Relaxed surfaces of MgHgSnSiP4 (I-4)

Miller indices refer to the conventional cell with roughly a = 5.8 Å, c = 11.0 Å. A slab's termination, or an adsorbate's site, needn't be the most stable one. Unless it was free, the lattice is the bulk crystal's, which may come from another functional.

A (110) slab (3 Hg, 3 Mg, 12 P, 3 Si and 3 Sn atoms), relaxed in r2SCAN with the first 8 atoms held:
24
Lattice="6.8792 0 0 -2.0472 6.5675 0 0 0 24.7118" pbc="T T F"
Si 3.44 0 11.237
P 3.478 2.255 11.238
Hg -1.024 3.284 11.237
P -0.749 5.86 11.237
P 2.444 5.793 13.076
Sn 0 0 13.276
Mg 2.416 3.284 13.276
P 0.028 2.511 13.475
P -1.095 5.545 6.819
P 3.634 2.687 7.069
Hg 3.037 0.197 7.543
Si 5.6 3.579 7.658
P 0.035 2.426 8.996
Mg -1.999 6.449 9.06
Sn 2.399 3.298 9.188
P 2.474 5.794 9.433
P 3.71 2.498 15.343
Si 5.847 3.276 15.34
P -0.977 5.54 15.309
Hg 1.509 6.448 15.424
Sn 2.189 3.696 16.936
Mg 6.576 0.156 17.039
P -0.077 2.678 17.268
P 2.319 5.917 17.854

A (100) slab (4 Hg, 4 Mg, 16 P, 4 Si and 4 Sn atoms), relaxed in r2SCAN with the first 12 atoms held:
32
Lattice="5.7654 0 0 0 11.0821 0 0 0 25.5699" pbc="T T F"
Sn 2.883 0 11.344
Si 0 2.771 11.344
Mg 2.883 5.541 11.344
Hg 0 8.312 11.344
P 4.465 1.465 12.644
P 1.301 4.076 12.644
P 4.183 7.006 12.925
P 1.582 9.617 12.926
Mg 0 0 14.226
Hg 2.883 2.771 14.226
Sn 0 5.541 14.226
Si 2.883 8.312 14.226
P 0.976 8.771 6.955
P 4.841 7.521 7.136
Sn 0.462 5.432 8.051
Si 2.791 8.204 8.439
Mg 0.242 10.509 8.53
Hg 2.901 2.934 9.333
P 4.033 9.635 9.706
P 1.595 6.91 9.828
P 1.164 1.356 9.981
P 4.737 4.309 10.022
P 3.911 9.85 15.548
P 1.719 6.897 15.589
P 1.287 1.369 15.742
P 4.615 4.094 15.864
Hg 5.747 8.475 16.237
Mg 2.641 4.968 17.039
Si 0.092 2.663 17.131
Sn 2.421 10.973 17.519
P 3.807 1.98 18.434
P 1.906 3.23 18.615

A (101) slab (6 Hg, 6 Mg, 24 P, 6 Si and 6 Sn atoms), relaxed in r2SCAN with the first 22 atoms held:
48
Lattice="6.8792 0 0 -2.0472 10.4695 0 0 0 29.6639" pbc="T T F"
Mg 4.463 1.115 11.797
Mg 0 6.35 11.797
P 3.401 3.347 12.275
P -1.062 8.582 12.275
Hg 1.024 2.702 13.076
Hg 3.44 7.937 13.076
P -0.028 4.931 13.877
P 2.388 10.166 13.877
Sn 4.463 4.29 14.355
Sn 0 9.525 14.355
P 0.749 1.087 15.083
P 3.165 6.322 15.083
Si 5.487 0.643 15.633
Si 1.024 5.877 15.633
P 4.435 2.56 16.185
P -0.028 7.795 16.185
Mg 2.047 2.23 16.912
Mg 4.463 7.465 16.912
P 0.985 4.462 17.389
P 3.401 9.697 17.389
Hg 5.487 3.817 18.191
Hg 1.024 9.052 18.191
P 6.192 0.926 7.584
Hg 3.887 1.73 8.46
P 2.525 3.859 8.559
Hg -1.411 7.274 8.666
Sn 1.996 8.194 8.874
P 4.4 9.571 8.888
Sn 0.22 2.892 9.118
P 5.62 5.061 9.847
P 1.055 10.306 10.047
Si 3.394 4.747 10.472
Si -1.063 10.142 10.643
P 2.436 6.721 10.992
P -0.039 1.554 11.205
P 2.135 0.866 18.998
P 4.253 5.966 18.965
Sn 6.572 0.253 19.396
Sn 1.845 5.343 19.583
P 5.384 2.278 20.342
P 0.536 7.437 20.27
Si 5.216 7.399 20.262
Si 3.166 1.853 20.861
P 4.252 9.039 21.299
P 2.249 3.812 21.492
Mg 1.661 9.275 21.579
Mg 0.564 2.009 21.992
P 2.709 0.757 22.692

A (211) slab (5 Hg, 5 Mg, 20 P, 5 Si and 5 Sn atoms), relaxed in r2SCAN with the first 14 atoms held:
40
Lattice="6.8792 0 0 -0.3687 10.6614 0 0 0 26.5198" pbc="T T F"
P 2.076 2.266 11.038
Si 3.071 8.323 11.555
P 0.929 8.977 11.826
Sn 2.047 4.509 12.183
P 6.538 5.149 12.663
Hg 1.024 0.696 12.81
P 5.525 1.647 13.203
Mg 6.51 7.544 13.438
P 4.123 8.334 13.55
Si 5.487 3.73 14.066
P 3.345 4.384 14.337
Sn 4.094 10.578 14.694
P 2.075 0.556 15.174
Hg 3.071 6.764 15.322
Sn 4.616 3.85 7.145
P 2.091 3.634 7.513
P 0.842 0.324 7.964
P 6.365 6.952 8.264
Mg 1.647 5.826 8.631
Hg 2.67 10.294 8.64
Si 1.019 2.373 9.006
P 5.737 2.939 9.266
Sn -0.266 9.039 9.538
Hg 5.654 5.432 10.178
P 4.301 9.776 10.343
P 3.15 6.244 10.676
Mg 4.493 1.604 10.92
P 0.733 7.771 15.545
Mg 2.118 2.935 16.066
P 6.609 3.765 16.057
Si 0.669 9.704 16.639
P 5.409 10.636 16.908
Sn 6.651 6.075 17.048
Hg 4.962 2.559 17.524
P 4.371 6.851 17.627
Mg 3.781 9.196 18.111
Si 2.885 5.473 18.346
P 2.816 3.32 18.561
P 1.377 9.017 18.764
P 1.165 6.781 19.077

A (102) slab (6 Hg, 6 Mg, 24 P, 6 Si and 6 Sn atoms), relaxed in r2SCAN with the first 16 atoms held:
48
Lattice="5.7654 0 0 0 15.9928 0 0 0 24.6178" pbc="T T F"
P 1.301 15.802 11.155
Mg 2.883 1.761 11.31
P 1.583 3.917 11.271
Si 2.883 5.759 11.31
Sn 2.883 9.758 11.31
Hg 2.883 13.756 11.31
P 1.582 7.601 11.351
P 1.3 11.711 11.465
P 4.184 5.727 13.153
Hg 0 3.681 13.308
Mg 0 7.679 13.308
P 4.465 9.835 13.268
Si 0 11.677 13.308
P 4.464 13.519 13.349
Sn 0 15.676 13.308
P 4.183 1.636 13.463
P 1.136 3.956 6.968
P 1.342 8.206 6.999
P 1.542 11.725 7.136
P 1.187 15.831 7.375
Mg 2.424 6.001 7.607
Hg 2.585 2.091 7.743
Si 2.451 9.834 7.806
Sn 2.563 13.854 7.922
Sn 0.071 3.859 9.205
Hg 0.049 7.747 9.238
P 4.189 9.84 9.176
Mg 0.036 11.764 9.231
P 4.569 13.955 9.326
Si 0.025 15.869 9.283
P 4.489 1.7 9.355
P 4.175 5.78 9.436
P 1.322 11.693 15.142
Sn 2.865 5.533 15.306
Hg 2.872 9.67 15.3
P 1.585 15.758 15.29
Si 2.944 1.598 15.396
P 1.564 3.412 15.351
P 1.378 7.596 15.439
Mg 2.971 13.65 15.467
Si 5.4 7.552 16.737
Mg 5.404 3.443 16.931
Sn 5.327 11.53 16.907
Hg 5.326 15.552 16.899
P 4.352 5.744 17.344
P 3.861 1.568 17.387
P 4.349 9.305 17.528
P 4.166 13.445 17.747

A (121) slab (5 Hg, 5 Mg, 20 P, 5 Si and 5 Sn atoms), relaxed in r2SCAN with the first 14 atoms held:
40
Lattice="6.8792 0 0 0.3687 10.6614 0 0 0 26.5185" pbc="T T F"
Hg 3.44 0.779 11.197
P 4.803 5.231 11.345
Mg 2.416 4.593 11.825
P 3.534 9.061 12.183
Si 1.392 8.407 12.453
P 2.388 2.351 12.968
Sn 6.879 1.559 13.08
P 1.354 6.323 13.314
Hg 5.856 5.372 13.708
P 0.34 9.824 13.856
Mg 4.832 9.186 14.336
P 5.581 2.992 14.694
Si 3.44 2.338 14.964
P 4.804 6.944 15.48
P 5.259 0.92 7.427
Sn 2.204 3.04 7.586
P 4.872 3.08 7.894
P 3.981 8.066 8.2
Si 4.006 10.344 8.3
P 2.035 0.898 9.04
Hg 1.844 6.838 9.021
Mg 6.656 0.022 9.333
P 1.171 4.459 9.594
Si 5.874 3.778 9.889
Sn 4.851 7.617 10.549
P 0.328 8.459 10.488
P 5.793 1.772 10.897
Sn 2.394 6.223 15.579
P 3.493 0.296 15.964
Hg 1.398 9.999 16.059
P 2.267 3.752 16.299
Mg 6.806 3.119 17.035
P 1.081 7.545 17.276
Si 5.789 6.892 17.536
Sn 5.55 10.466 17.791
Hg 3.96 4.225 17.96
P 0.464 0.804 18.22
Mg 2.41 9.173 18.591
P 6.065 5.001 18.729
P 4.841 8.437 18.98

A (123) slab (10 Hg, 10 Mg, 40 P, 10 Si and 10 Sn atoms), relaxed in r2SCAN with the first 30 atoms held:
80
Lattice="12.8918 0 0 2.5784 13.5146 0 0 0 24.8914" pbc="T T F"
P 4.448 2.749 10.486
P 5.738 9.506 10.486
Hg 12.892 1.417 10.86
Hg 14.181 8.175 10.86
P 3.412 6.699 11.026
P 4.701 13.456 11.026
Sn 11.603 5.165 11.389
Sn 12.892 11.922 11.389
Si 9.024 2.155 11.917
P 0.708 3.703 11.853
Si 10.313 8.913 11.917
P 1.997 10.46 11.853
P 10.769 0.752 12.188
P 12.058 7.509 12.188
Mg 7.735 5.903 12.446
Mg 9.024 12.66 12.446
P 9.605 4.225 12.601
P 10.894 10.982 12.601
Hg 5.157 2.893 12.974
Hg 6.446 9.65 12.974
P 7.279 1.417 13.141
P 8.569 8.174 13.141
Sn 3.868 6.641 13.503
Sn 5.157 13.398 13.503
Si 1.289 3.631 14.031
P 5.865 5.179 13.968
Si 2.578 10.388 14.031
P 7.154 11.936 13.968
P 3.034 2.228 14.302
P 4.323 8.985 14.302
P 4.003 6.893 7.729
P 2.212 0.709 7.753
P 4.128 12.054 7.765
P 2.495 5.26 7.893
Sn 2.892 9.154 7.925
P 13.006 1.374 8.221
P 13.454 8.297 8.153
Si 15.033 12.774 8.346
Si 13.44 6.139 8.363
Sn 6.264 3.645 8.732
Mg 11.842 10.021 8.712
Sn 7.451 10.377 8.708
P 11.412 5.319 8.815
P 12.922 12.28 8.793
Mg 10.987 2.834 8.879
Hg 8.818 7.028 9.345
Hg 7.262 0.423 9.362
P 8.575 2.435 9.689
Si 3.668 0.794 9.756
Si 5.115 7.4 9.81
P 9.709 9.288 9.756
P 7.851 12.685 9.942
P 6.775 5.874 10.046
Mg 2.617 4.416 10.343
Mg 3.927 11.199 10.297
P 1.81 5.741 14.645
Mg 12.748 7.347 14.638
Mg 11.599 0.918 14.696
P 3.058 12.511 14.676
Hg 11.885 11.747 14.772
P 13.623 9.673 15.107
Hg 10.464 3.965 15.337
P 12.736 3.016 15.576
Sn 7.844 1.378 15.684
Sn 9.015 7.972 15.68
P 9.595 10.453 15.994
Si 6.52 5.074 16.167
Si 7.824 11.936 16.188
P 9.855 0.034 16.278
Mg 5.731 9.027 16.442
Mg 4.423 2.228 16.461
P 8.284 3.727 16.544
Hg 3.198 5.192 16.567
P 11.172 7.05 16.557
Hg 4.527 11.995 16.552
P 5.937 0.355 17.013
P 7.107 7.068 17.009
Sn 11.806 9.472 17.053
P 5.068 4.32 17.738
P 6.398 11.114 17.73

A (103) slab (8 Hg, 8 Mg, 32 P, 8 Si and 8 Sn atoms), relaxed in r2SCAN with the first 24 atoms held:
64
Lattice="5.7654 0 0 0 20.5419 0 0 0 26.7614" pbc="T T F"
P 4.183 4.875 11.182
P 1.3 15.146 11.182
Hg 0 6.911 11.427
Hg 2.883 17.182 11.427
P 4.184 8.948 11.673
P 1.301 19.219 11.673
Mg 2.883 0.562 12.205
Mg 0 10.833 12.205
P 1.583 2.684 12.585
P 4.465 12.955 12.585
Si 2.883 4.484 12.983
Si 0 14.755 12.983
P 1.582 6.283 13.381
P 4.464 16.554 13.381
Sn 2.883 8.406 13.76
Sn 0 18.677 13.76
P 4.183 0.021 14.292
P 1.3 10.291 14.292
Hg 0 2.057 14.538
Hg 2.883 12.328 14.538
P 4.184 4.094 14.783
P 1.301 14.365 14.783
Mg 0 5.979 15.315
Mg 2.883 16.25 15.315
P 5.048 5.176 7.473
P 1.042 19.825 7.905
P 4.11 9.6 7.961
P 0.868 3.891 8.243
Sn 5.469 7.517 8.222
P 3.992 13.735 8.337
Sn 2.181 17.508 8.261
Hg 5.437 11.715 8.744
Hg 2.835 0.588 8.809
Mg 2.933 5.211 8.972
Mg 5.508 15.459 9.239
P 4.444 17.784 9.38
P 1.771 7.425 9.548
Si 2.911 9.333 9.839
Si 5.736 19.589 9.874
P 1.613 11.129 10.267
P 4.615 0.934 10.397
Sn 0.139 3.189 10.555
Sn 2.952 13.282 10.553
P 1.576 18.345 15.606
P 4.497 8.156 15.725
Si 2.846 20.094 16.057
Si 0.063 9.973 16.202
P 1.532 1.331 16.53
P 4.463 11.775 16.541
Sn 2.841 3.512 16.913
Sn 0.057 13.852 16.897
P 4.532 15.95 17.24
Hg 2.556 7.933 17.356
P 1.385 5.5 17.471
Hg 0.098 18.15 17.672
Mg 2.524 11.693 18.122
P 3.725 19.43 18.106
Mg 5.378 0.989 18.159
P 0.996 9.689 18.189
Si 5.14 5.273 18.342
Si 2.763 15.896 18.453
P 4.452 3.192 18.802
P 1.632 14.041 18.91
P 2.298 17.993 19.151

A (114) slab (5 Hg, 5 Mg, 20 P, 5 Si and 5 Sn atoms), relaxed in r2SCAN with the first 13 atoms held:
40
Lattice="8.1535 0 0 4.0767 9.8581 0 0 0 25.7772" pbc="T T F"
Mg 4.077 3.114 11.743
Sn 8.153 3.114 11.743
P 4.276 5.623 11.809
P 7.954 5.624 11.808
P 10.193 8.942 12.711
Si 6.115 6.358 12.889
Hg 10.192 6.358 12.889
P 6.114 8.613 12.935
Mg 4.077 9.601 14.034
Sn 8.153 9.601 14.034
P 3.877 2.253 14.1
P 8.353 2.251 14.101
P 6.116 5.57 15.002
P 8.704 2.709 6.875
Hg 7.053 4.475 7.33
P 6.082 6.612 7.814
Mg 7.468 0.862 7.932
P 10.239 5.661 8.198
P 5.097 1.521 8.525
Si 1.642 3.572 8.541
P 8.48 9.407 9.314
Sn 4.174 6.414 9.401
Mg 8.113 6.686 9.358
P 3.953 8.954 9.588
P 2.041 2.485 10.425
Hg 6.255 9.688 10.533
P 6.035 2.006 10.606
Si 10.257 9.646 10.657
Hg 6.041 3.015 15.197
Si 2.059 3.079 15.16
P 10.343 5.305 15.203
Mg 8.244 6.297 16.093
P 3.865 8.543 16.438
P 8.298 8.82 16.465
Sn 4.192 5.867 16.765
Si 10.265 9.752 16.903
Hg 1.635 0.191 17.01
P 2.104 2.539 17.33
P 5.964 1.925 17.663
Sn 7.924 3.557 17.665
